Relaxed crystal structures

Hf2C (Fd-3m), no spin, relaxed in r2SCAN:
{"group": "Fd-3m", "origin": 2, "cell": {"a": 9.244}, "sites": [["Hf", "32e", 0.2445, 0.2445, 0.2445], ["C", "16c", 0, 0, 0]]}

Y2B3C2 (Cmmm), relaxed in r2SCAN:
{"group": "Cmmm", "cell": {"a": 3.395, "b": 13.7, "c": 3.643}, "sites": [["Y", "4i", 0, 0.1361, 0], ["B", "2c", 0.5, 0, 0.5], ["B", "4j", 0, 0.2829, 0.5], ["C", "4j", 0, 0.3953, 0.5]]}

Y2B3C2 (Cmmm), relaxed in LDA:
{"group": "Cmmm", "cell": {"a": 3.331, "b": 13.568, "c": 3.575}, "sites": [["Y", "4i", 0, 0.1353, 0], ["B", "2c", 0.5, 0, 0.5], ["B", "4j", 0, 0.2822, 0.5], ["C", "4j", 0, 0.3945, 0.5]]}
